Relaxed structures from a DFT study of these cases:
- an O vacancy with added N near the interface of SiO2 on Si3N4
- an O vacancy near the interface of SiO2 on Si3N4

They can include metastable forms and reference structures, such as a clean host or a free molecule. Learned potentials proposed many of the starting structures, and made any amorphous part.

A periodic cell (H11N82O74Si97, charge -1), relaxed in r2SCAN:
264
Lattice="11.3 0 0 0 11.3 0 0.0291 0.0511 25.4063" pbc="T T T"
O 6.302 10.15 0.136
Si 6.865 8.627 0.238
N 1.797 6.48 0.347
Si 3.21 9.736 0.303
O 10.495 10.589 0.308
O 9.014 5.884 0.352
N 10.716 7.863 0.419
Si 9.622 2.26 0.679
O 4.991 5.931 0.785
N 4.184 8.372 0.813
O 11.072 2.957 0.933
N 1.669 9.275 0.867
Si 1.142 2.024 1.047
Si 6.123 4.807 1.077
N 3.772 11.154 1.079
N 8.295 3.106 1.284
Si 3.471 3.836 1.32
Si 5.505 10.921 1.277
Si 10.009 6.613 1.403
N 6.26 1.051 1.609
O 2.551 2.541 1.652
N 5.083 3.522 1.717
N 9.252 0.871 1.81
N 6.625 7.972 1.826
Si 10.613 11.13 1.873
N 11.206 5.509 1.999
Si 1.526 6.138 1.968
Si 7.769 1.605 2.071
N 0.668 0.887 2.205
N 2.713 4.964 2.339
N 7.109 5.291 2.423
Si 5.029 8.424 2.376
Si 1.301 9.197 2.569
Si 5.512 2.168 2.722
Si 8.035 3.901 2.8
N 10.976 9.773 2.84
N 5.203 10.067 2.795
N 9.151 7.112 2.892
H 10.264 9.057 2.945
Si 3.751 11.031 2.881
Si 7.394 6.933 2.954
N 1.475 7.549 3.075
N 7.071 2.556 3.407
Si 10.978 4.618 3.455
H 3.615 6.909 3.484
N 2.38 10.189 3.501
N 4.298 1.279 3.627
N 0.876 3.425 3.739
N 9.489 3.846 3.731
N 4.406 7.497 3.694
Si 0.701 1.692 3.831
Si 2.38 4.248 3.859
H 9.715 1.853 4.104
N 10.457 1.262 4.442
Si 9.659 6.725 4.538
N 11.162 5.999 4.637
N 6.828 7.386 4.581
N 2.417 5.678 4.734
Si 1.341 6.928 4.733
N 1.955 1.138 4.898
N 3.422 3.529 5.006
Si 3.517 1.865 5.114
N 8.439 5.556 5.109
Si 1.895 10.709 5.099
H 7.407 2.449 5.229
Si 5.245 7.213 5.169
Si 9.025 4.017 5.458
N 0.329 10.389 5.664
Si 10.281 0.294 5.788
Si 7.792 6.849 5.926
N 9.274 7.781 5.854
N 8.072 2.7 5.968
Si 3.299 4.999 5.977
N 4.868 5.663 6.017
N 1.846 7.709 6.218
N 3.091 10.139 6.22
N 8.92 10.671 6.297
H 10.848 4.993 6.381
H 5.568 10.683 6.377
N 10.172 4.288 6.65
N 5.073 8.272 6.57
N 4.18 1.533 6.679
Si 3.359 8.524 6.805
Si 9.303 9.078 6.922
Si 4.306 11.127 6.958
N 10.753 0.841 7.304
N 2.251 5.185 7.377
Si 5.806 5.26 7.427
N 7.014 6.546 7.397
Si 0.371 10.631 7.376
Si 7.484 2.468 7.57
N 6.076 3.535 7.639
Si 1.806 6.812 7.763
N 7.711 9.149 7.777
Si 8.002 10.893 7.799
N 6.802 0.856 7.922
Si 6.343 8.125 7.882
N 10.772 9.292 7.974
N 1.649 0.196 8.135
Si 4.676 2.557 8.084
Si 10.245 3.773 8.244
N 0.578 3.137 8.259
N 3.163 7.694 8.33
Si 0.533 1.471 8.428
N 8.941 2.682 8.522
Si 1.931 4.06 8.627
N 4.238 10.834 8.68
N 4.909 5.54 8.83
N 3.269 3.118 8.872
N 0.568 6.984 8.971
Si 5.672 0.368 9.25
N 8.874 11.175 9.241
Si 4.294 7.001 9.442
Si 0.253 8.65 9.354
Si 2.617 10.97 9.432
N 5.631 8.123 9.489
N 10.173 4.877 9.557
H 5.236 4.959 9.593
Si 9.423 1.464 9.671
N 5.099 1.868 9.692
N 1.72 9.561 9.897
N 11.122 1.237 9.988
H 9.34 4.791 10.122
N 1.626 4.815 10.151
Si 0.182 5.758 10.201
N 6.457 10.655 10.329
Si 3.574 2.307 10.408
N 2.451 1 10.638
Si 8.049 11.213 10.751
Si 5.876 9.13 10.877
N 3.811 6.423 10.996
H 8.772 7.206 11.007
N 10.932 8.768 10.951
N 8.47 1.598 11.056
Si 2.836 4.997 11.331
Si 0.709 0.873 11.416
Si 1.229 9.249 11.524
N 3.621 3.495 11.696
N 11.084 6.289 11.826
Si 9.941 7.639 11.788
N 4.396 9.046 11.85
O 6.99 8.807 12.03
Si 3.721 7.518 12.3
N 1.154 10.713 12.348
N 8.679 10.762 12.276
N 2.022 7.964 12.396
Si 9.093 1.206 12.633
N 10.888 1.587 12.587
O 2.134 5.394 12.758
O 5.669 4.697 12.853
Si 1.076 6.617 12.924
Si 7.371 10.086 13.088
N 5.912 10.984 13.067
Si 4.484 3.615 13.227
Si 4.533 10 13.278
N 9.594 8.224 13.361
H 10.107 9.086 13.525
O 5.271 2.28 13.589
N 3.523 0.046 13.732
N 4.605 6.88 13.719
O 8.401 1.608 13.945
Si 6.057 5.907 13.86
O 7.431 6.809 13.876
Si 1.877 10.868 13.91
Si 5.129 0.797 14.088
Si 0.168 1.897 14.135
O 1.367 2.992 14.08
O 0.757 6.939 14.493
Si 8.357 8.018 14.529
O 3.619 3.896 14.631
O 0.883 0.54 14.725
O 1.753 9.44 14.676
N 7.496 9.51 14.718
N 4.778 9.281 14.856
O 6.305 5.081 15.249
Si 4.451 7.691 15.235
O 10.507 2.465 15.286
Si 2.271 3.327 15.383
Si 1.543 8.031 15.426
O 5.738 0.401 15.556
Si 6.094 10.079 15.652
O 2.983 7.415 15.838
O 9.046 7.784 15.978
O 2.482 1.925 16.251
O 5.584 7.237 16.327
O 1.472 4.359 16.404
Si 6.373 5.851 16.662
Si 10.291 2.089 16.819
O 10.502 5.814 16.808
O 0.81 8.308 16.836
O 8.796 1.589 17.098
Si 9.285 6.79 17.22
O 0.108 1.031 17.309
O 7.837 6.043 17.342
O 6.039 9.81 17.268
Si 1.711 0.941 17.354
Si 0.203 4.691 17.4
O 1.983 10.613 17.469
O 10.571 3.413 17.696
O 5.511 4.982 17.671
Si 1.22 9.293 18.066
O 4.725 2.719 18.405
Si 8.003 1.71 18.483
O 6.879 0.593 18.566
O 9.665 7.513 18.646
Si 5.821 10.702 18.606
O 2.285 1.574 18.741
O 7.306 3.165 18.661
Si 5.839 3.841 18.739
O 11.096 9.723 18.724
O 4.387 0.117 18.833
O 0.66 5.188 18.866
Si 3.84 1.604 19.162
O 2.091 8.422 19.167
Si 9.993 8.847 19.525
O 9.072 1.384 19.649
O 8.577 9.576 19.784
O 6.046 9.811 19.952
O 5.747 4.635 20.145
O 3.847 6.586 20.177
Si 2.514 7.495 20.449
Si 0.757 5.005 20.466
O 3.923 2.102 20.7
O 1.841 3.824 20.703
O 1.337 6.462 20.937
Si 7.384 9.839 20.86
Si 4.845 5.626 21.046
O 10.629 8.739 21.035
Si 8.98 0.974 21.203
O 10.664 4.574 21.248
Si 3.131 3.259 21.498
O 7.667 11.33 21.49
O 10.244 0.059 21.622
O 2.896 8.474 21.701
O 8.972 2.422 21.942
O 3.993 4.564 21.939
O 5.796 6.544 21.959
O 7.291 8.718 22.029
Si 10.845 9.948 22.125
Si 10.04 3.565 22.401
O 1.121 10.263 22.37
O 2.657 2.494 22.818
Si 6.809 7.406 22.87
O 11.275 2.694 22.956
Si 2.196 9.203 22.952
O 8.089 6.49 23.276
O 10.132 9.44 23.484
O 9.312 4.32 23.649
Si 1.385 2.951 23.666
O 1.425 4.633 23.75
O 1.285 8.138 23.781
O 3.668 6.552 23.996
O 3.225 9.826 24.056
Si 8.331 5.355 24.421
N 6.103 7.789 24.387
Si 2.528 5.512 24.573
H 9.53 1.833 24.71
O 1.47 1.884 24.887
O 6.915 4.768 25.009
Si 4.694 7.174 25.128
Si 9.957 9.264 25.075
O 3.345 4.246 25.177
O 8.438 8.88 25.343
Si 1.073 7.993 25.374

A periodic cell (H11N82O74Si97, charge -1), relaxed in r2SCAN:
264
Lattice="11.3 0 0 0 11.3 0 0.0291 0.0511 25.4063" pbc="T T T"
O 6.299 10.148 0.135
Si 6.867 8.626 0.238
N 1.792 6.472 0.339
Si 3.21 9.733 0.304
O 10.501 10.59 0.313
O 9 5.9 0.361
N 10.714 7.865 0.42
Si 9.626 2.257 0.681
O 4.992 5.929 0.786
N 4.184 8.369 0.81
O 11.081 2.949 0.926
N 1.67 9.27 0.87
Si 1.15 2.017 1.048
Si 6.124 4.806 1.08
N 3.773 11.15 1.082
N 8.301 3.105 1.288
Si 3.476 3.832 1.32
Si 5.506 10.918 1.279
Si 10.007 6.618 1.407
N 6.264 1.047 1.612
O 2.556 2.538 1.659
N 5.086 3.518 1.72
N 9.257 0.869 1.815
N 6.627 7.969 1.824
Si 10.617 11.129 1.877
N 11.203 5.508 1.996
Si 1.525 6.134 1.962
Si 7.773 1.603 2.073
N 0.673 0.884 2.208
N 2.714 4.963 2.333
N 7.109 5.289 2.427
Si 5.029 8.418 2.373
Si 1.302 9.193 2.571
Si 5.515 2.163 2.724
Si 8.037 3.9 2.804
N 10.978 9.77 2.844
N 5.204 10.06 2.796
N 9.151 7.113 2.896
H 10.264 9.056 2.949
Si 3.753 11.024 2.884
Si 7.394 6.932 2.954
N 1.476 7.543 3.071
N 7.073 2.554 3.409
Si 10.98 4.618 3.454
H 3.621 6.893 3.474
N 2.381 10.185 3.504
N 4.304 1.27 3.629
N 0.879 3.426 3.736
N 9.492 3.848 3.736
N 4.407 7.487 3.687
Si 0.706 1.694 3.829
Si 2.385 4.243 3.852
H 9.723 1.87 4.101
N 10.462 1.273 4.441
Si 9.659 6.724 4.539
N 11.163 5.998 4.636
N 6.827 7.383 4.58
N 2.42 5.67 4.731
Si 1.346 6.921 4.729
N 1.958 1.139 4.898
N 3.435 3.524 4.991
Si 3.523 1.861 5.113
N 8.44 5.556 5.112
Si 1.892 10.711 5.1
H 7.411 2.461 5.216
Si 5.243 7.21 5.165
Si 9.032 4.021 5.463
N 0.326 10.401 5.665
Si 10.282 0.305 5.783
N 9.27 7.78 5.849
Si 7.788 6.848 5.928
N 8.068 2.709 5.964
Si 3.309 4.988 5.968
N 4.872 5.662 6.021
N 1.853 7.701 6.212
N 3.081 10.14 6.226
N 8.919 10.678 6.274
H 10.86 4.996 6.379
H 5.554 10.678 6.407
N 5.068 8.275 6.557
N 4.178 1.533 6.683
N 10.179 4.298 6.657
Si 3.358 8.523 6.803
Si 9.299 9.083 6.905
Si 4.285 11.129 6.971
N 10.746 0.853 7.306
N 2.278 5.168 7.373
Si 5.794 5.268 7.443
N 7.007 6.551 7.401
Si 0.36 10.634 7.378
Si 7.473 2.483 7.56
N 6.068 3.541 7.652
N 7.701 9.157 7.747
Si 1.827 6.793 7.751
Si 7.984 10.896 7.759
N 6.798 0.867 7.915
Si 6.333 8.134 7.871
N 10.765 9.281 7.953
N 1.636 0.195 8.141
Si 4.679 2.547 8.099
N 0.597 3.15 8.268
Si 10.263 3.787 8.252
N 3.169 7.689 8.326
Si 0.537 1.484 8.425
N 8.933 2.71 8.509
Si 1.964 4.061 8.641
N 4.218 10.837 8.692
N 3.277 3.093 8.886
N 4.902 5.547 8.855
N 0.582 6.95 8.945
Si 5.664 0.362 9.245
N 8.884 11.168 9.192
Si 0.244 8.608 9.32
Si 2.591 10.964 9.448
Si 4.299 7.022 9.459
N 5.624 8.146 9.472
Si 9.404 1.465 9.608
N 10.228 4.854 9.592
H 5.256 4.976 9.615
N 5.1 1.853 9.712
N 1.688 9.548 9.884
N 11.084 1.271 9.978
H 9.384 4.816 10.146
N 1.716 4.831 10.17
Si 0.251 5.738 10.216
N 6.477 10.638 10.29
Si 3.566 2.289 10.432
N 2.397 1.004 10.64
Si 8.056 11.172 10.688
N 10.893 8.683 10.897
Si 5.859 9.143 10.87
N 8.425 1.579 10.991
N 3.858 6.509 11.045
H 8.791 7.038 11.065
Si 0.641 0.862 11.399
Si 2.935 5.027 11.365
Si 1.158 9.241 11.499
N 3.683 3.479 11.712
N 11.167 6.247 11.844
Si 9.973 7.538 11.781
O 7.053 8.747 11.936
N 4.468 9.202 11.906
N 8.719 10.75 12.232
Si 3.762 7.683 12.322
N 0.893 10.696 12.295
N 2.025 8.018 12.403
Si 9.087 1.167 12.501
N 10.768 1.638 12.596
O 2.227 5.409 12.787
O 5.591 4.776 12.922
Si 1.155 6.616 12.944
Si 7.434 9.955 13.011
N 6.113 11.083 13.038
Si 4.546 3.54 13.26
N 9.635 8.152 13.34
Si 4.544 10.366 13.331
H 10.22 8.958 13.548
N 3.254 0.027 13.565
O 5.497 2.307 13.608
O 8.081 1.624 13.709
N 4.641 7.076 13.759
Si 1.726 10.82 13.836
Si 5.993 5.992 13.912
O 7.451 6.77 13.907
Si 6.53 1.15 13.97
Si 0.093 1.895 14.148
O 1.227 3.043 14.148
O 0.837 6.865 14.525
Si 8.42 7.957 14.526
O 3.616 3.741 14.623
O 0.758 0.53 14.678
O 1.407 9.443 14.664
N 7.6 9.462 14.659
N 4.881 9.566 14.898
O 10.28 2.318 15.234
Si 4.512 7.965 15.241
O 6.18 5.178 15.32
Si 2.252 3.264 15.39
Si 1.506 8.053 15.437
O 6.415 0.547 15.492
Si 6.297 10.203 15.625
O 3.034 7.688 15.823
O 9.116 7.766 15.976
O 2.416 1.859 16.234
O 5.606 7.412 16.348
O 1.505 4.33 16.434
Si 6.311 5.987 16.708
Si 10.248 2.025 16.814
O 10.479 5.764 16.826
O 0.801 8.212 16.887
O 8.751 1.565 17.149
Si 9.291 6.777 17.233
O 6.197 9.962 17.248
Si 1.677 0.884 17.345
O 0.068 0.968 17.281
O 7.806 6.104 17.342
Si 0.212 4.658 17.398
O 1.955 10.562 17.474
O 10.588 3.362 17.635
O 5.458 5.138 17.752
Si 1.205 9.241 18.08
O 4.683 2.789 18.361
Si 7.975 1.794 18.534
O 7.278 3.258 18.588
Si 5.844 10.771 18.605
O 4.383 0.154 18.744
O 6.836 0.712 18.728
O 2.257 1.556 18.716
Si 5.798 3.91 18.724
O 9.665 7.488 18.665
O 11.085 9.698 18.731
O 0.626 5.142 18.879
Si 3.821 1.634 19.105
O 2.081 8.4 19.196
Si 9.978 8.832 19.534
O 9.057 1.497 19.696
O 8.561 9.57 19.771
O 6.03 9.843 19.935
O 5.731 4.607 20.18
O 3.833 6.56 20.202
Si 0.74 4.979 20.479
Si 2.501 7.47 20.47
O 3.918 2.104 20.654
O 1.83 3.803 20.709
Si 7.369 9.841 20.848
O 1.319 6.438 20.946
O 10.604 8.735 21.047
Si 4.83 5.604 21.075
Si 8.971 0.989 21.226
O 10.65 4.547 21.267
Si 3.126 3.235 21.489
O 7.672 11.322 21.494
O 10.244 0.064 21.598
O 2.888 8.452 21.717
O 8.955 2.407 22.021
O 3.977 4.539 21.961
O 5.786 6.525 21.979
O 7.266 8.709 22.009
Si 10.837 9.954 22.121
Si 10.038 3.552 22.437
O 1.116 10.26 22.36
O 2.655 2.453 22.801
Si 6.804 7.401 22.869
O 11.277 2.677 22.977
Si 2.187 9.202 22.954
O 8.088 6.489 23.275
O 10.126 9.461 23.485
Si 1.398 2.93 23.664
O 9.329 4.329 23.68
O 1.44 4.612 23.742
O 1.271 8.142 23.783
O 3.669 6.547 23.997
O 3.216 9.826 24.056
Si 8.329 5.362 24.429
N 6.105 7.788 24.388
Si 2.531 5.502 24.569
H 9.527 1.826 24.715
O 1.491 1.871 24.892
O 6.915 4.767 25.013
Si 4.696 7.17 25.128
Si 9.958 9.269 25.076
O 3.353 4.239 25.176
O 8.438 8.887 25.343
Si 1.07 7.99 25.376

A periodic cell (H11N82O74Si97, net moment 1 μB), relaxed in r2SCAN:
264
Lattice="11.3 0 0 0 11.3 0 0.0291 0.0511 25.4063" pbc="T T T"
O 6.302 10.152 0.133
Si 6.87 8.631 0.236
N 1.796 6.477 0.335
Si 3.212 9.741 0.304
O 10.505 10.594 0.317
O 9.004 5.902 0.362
N 10.718 7.871 0.42
Si 9.632 2.26 0.68
O 4.992 5.934 0.787
N 4.186 8.375 0.808
O 11.086 2.953 0.931
N 1.673 9.275 0.871
Si 1.155 2.021 1.049
Si 6.125 4.811 1.077
N 3.776 11.156 1.084
N 8.304 3.106 1.283
Si 3.48 3.836 1.317
Si 5.51 10.922 1.278
Si 10.012 6.621 1.403
N 6.268 1.05 1.612
O 2.56 2.543 1.662
N 5.09 3.523 1.72
N 9.264 0.875 1.821
N 6.63 7.973 1.823
Si 10.622 11.132 1.879
N 11.209 5.512 1.994
Si 1.531 6.138 1.957
Si 7.777 1.605 2.07
N 0.68 0.887 2.212
N 2.721 4.969 2.333
N 7.112 5.293 2.425
Si 5.032 8.423 2.368
Si 1.306 9.197 2.57
Si 5.52 2.168 2.722
Si 8.041 3.903 2.795
N 5.208 10.063 2.796
Si 7.399 6.935 2.948
N 9.156 7.114 2.895
H 10.27 9.058 2.944
N 10.983 9.775 2.851
Si 3.758 11.027 2.882
N 1.481 7.547 3.071
N 7.079 2.558 3.408
Si 10.986 4.618 3.446
H 3.632 6.886 3.466
N 2.386 10.187 3.507
N 4.309 1.274 3.63
N 0.886 3.429 3.737
N 9.497 3.848 3.728
N 4.41 7.49 3.684
Si 0.713 1.698 3.827
Si 2.39 4.247 3.849
H 9.724 1.851 4.084
N 10.471 1.28 4.448
Si 9.666 6.722 4.533
N 11.169 5.997 4.636
N 6.835 7.383 4.581
N 2.425 5.673 4.733
Si 1.349 6.923 4.721
N 1.962 1.143 4.904
N 3.44 3.527 4.994
Si 3.529 1.864 5.107
N 8.448 5.552 5.114
Si 1.899 10.715 5.095
H 7.419 2.458 5.205
Si 5.25 7.21 5.156
Si 9.04 4.015 5.45
N 0.335 10.402 5.673
Si 10.292 0.306 5.78
Si 7.795 6.843 5.923
N 9.278 7.777 5.851
N 8.074 2.704 5.958
Si 3.314 4.99 5.963
N 4.876 5.665 6.022
N 1.856 7.703 6.211
N 3.082 10.143 6.234
N 8.93 10.677 6.276
H 10.875 4.979 6.357
H 5.563 10.676 6.412
N 10.192 4.286 6.643
N 5.073 8.275 6.554
N 4.183 1.534 6.685
Si 3.361 8.523 6.794
Si 9.307 9.08 6.901
Si 4.293 11.129 6.967
N 10.752 0.852 7.312
N 2.285 5.172 7.376
Si 5.801 5.269 7.435
N 7.014 6.55 7.4
Si 0.372 10.637 7.38
Si 7.48 2.486 7.55
N 6.074 3.541 7.65
Si 1.83 6.797 7.744
N 7.708 9.158 7.752
Si 7.995 10.895 7.752
N 6.81 0.867 7.918
Si 6.339 8.133 7.853
N 10.775 9.287 7.963
Si 4.685 2.549 8.09
N 1.643 0.201 8.158
Si 10.266 3.791 8.239
N 0.6 3.155 8.272
N 3.171 7.693 8.325
Si 0.544 1.491 8.415
N 8.939 2.714 8.506
Si 1.968 4.063 8.635
N 4.23 10.841 8.697
N 3.278 3.089 8.887
N 4.908 5.542 8.853
N 0.593 6.958 8.956
Si 5.678 0.37 9.237
N 8.898 11.168 9.189
Si 0.254 8.614 9.321
Si 4.301 7.017 9.443
Si 2.612 10.966 9.446
N 5.628 8.141 9.461
Si 9.414 1.47 9.597
N 10.232 4.854 9.585
H 5.278 4.982 9.614
N 5.112 1.858 9.713
N 1.713 9.549 9.894
N 11.1 1.279 9.981
H 9.365 4.86 10.104
N 1.713 4.826 10.171
Si 0.252 5.738 10.209
N 6.486 10.641 10.291
Si 3.584 2.299 10.425
N 2.432 0.994 10.681
Si 8.068 11.173 10.677
Si 5.879 9.136 10.836
N 10.915 8.7 10.914
N 8.437 1.578 10.986
N 3.856 6.507 11.037
H 8.805 7.064 11.048
Si 0.661 0.887 11.391
Si 2.933 5.024 11.356
Si 1.186 9.225 11.493
N 3.682 3.482 11.715
N 11.172 6.254 11.843
Si 9.981 7.548 11.781
O 7.048 8.738 11.932
N 4.472 9.187 11.889
N 8.72 10.75 12.233
Si 3.76 7.658 12.318
N 0.953 10.701 12.297
N 2.034 8.022 12.44
Si 9.085 1.168 12.494
N 10.775 1.617 12.605
O 2.239 5.411 12.788
O 5.595 4.766 12.938
Si 1.152 6.603 12.95
Si 7.444 9.941 13.001
N 6.106 11.073 13.024
Si 4.535 3.544 13.263
N 9.622 8.157 13.341
Si 4.607 10.27 13.285
O 5.448 2.27 13.588
H 10.22 8.945 13.571
N 3.206 11.156 13.613
O 8.066 1.628 13.694
N 4.654 7.085 13.757
Si 6 5.985 13.922
O 7.456 6.759 13.906
Si 1.586 10.735 13.888
Si 6.521 1.152 13.956
O 1.244 3.017 14.147
Si 0.08 1.904 14.157
O 0.817 6.822 14.533
Si 8.415 7.946 14.535
O 3.612 3.735 14.633
O 0.731 0.523 14.7
O 1.276 9.393 14.71
N 7.561 9.443 14.655
N 4.844 9.589 14.891
O 10.273 2.329 15.238
Si 4.492 7.956 15.239
O 6.168 5.189 15.336
Si 2.25 3.255 15.407
O 6.399 0.548 15.475
Si 1.457 7.995 15.475
Si 6.291 10.213 15.636
O 3.01 7.702 15.799
O 9.12 7.772 15.977
O 2.413 1.831 16.226
O 5.589 7.43 16.341
O 1.489 4.314 16.438
Si 6.296 6 16.724
Si 10.233 2.03 16.824
O 10.466 5.76 16.828
O 0.797 8.164 16.933
O 8.734 1.57 17.141
Si 9.287 6.783 17.245
O 6.16 9.969 17.244
O 0.057 0.972 17.275
O 7.792 6.128 17.342
Si 1.664 0.877 17.362
Si 0.199 4.657 17.414
O 1.935 10.55 17.46
O 10.573 3.362 17.646
O 5.437 5.157 17.761
Si 1.199 9.231 18.105
O 4.66 2.8 18.351
Si 7.958 1.802 18.53
O 7.257 3.266 18.568
Si 5.825 10.778 18.616
O 4.364 0.162 18.739
O 6.819 0.717 18.704
O 2.243 1.559 18.72
Si 5.778 3.917 18.726
O 9.661 7.491 18.67
O 11.076 9.698 18.731
O 0.623 5.148 18.884
Si 3.81 1.644 19.111
O 2.091 8.41 19.21
Si 9.967 8.837 19.544
O 9.04 1.503 19.687
O 8.548 9.572 19.763
O 6.022 9.849 19.935
O 5.723 4.605 20.182
O 3.834 6.562 20.21
Si 0.742 4.985 20.489
Si 2.507 7.474 20.488
O 3.918 2.112 20.654
O 1.838 3.813 20.704
O 1.317 6.446 20.949
Si 7.363 9.846 20.851
Si 4.831 5.607 21.086
O 10.596 8.741 21.05
Si 8.965 0.996 21.222
O 10.653 4.551 21.269
Si 3.126 3.241 21.497
O 7.664 11.33 21.485
O 10.239 0.067 21.584
O 2.894 8.461 21.726
O 8.955 2.414 22.013
O 3.979 4.541 21.971
O 5.794 6.526 21.978
O 7.265 8.713 22.006
Si 10.835 9.964 22.123
Si 10.038 3.555 22.44
O 1.116 10.267 22.351
O 2.649 2.451 22.799
Si 6.808 7.404 22.872
O 11.276 2.678 22.977
Si 2.187 9.216 22.958
O 8.095 6.495 23.275
O 10.125 9.475 23.487
Si 1.396 2.931 23.667
O 9.329 4.331 23.68
O 1.442 4.614 23.738
O 1.27 8.155 23.783
O 3.671 6.55 23.993
O 3.215 9.841 24.058
Si 8.332 5.366 24.429
N 6.107 7.791 24.387
Si 2.534 5.505 24.566
H 9.538 1.824 24.716
O 1.493 1.873 24.894
O 6.916 4.774 25.011
Si 4.696 7.174 25.126
Si 9.96 9.275 25.078
O 3.353 4.242 25.174
O 8.441 8.889 25.343
Si 1.073 7.996 25.375
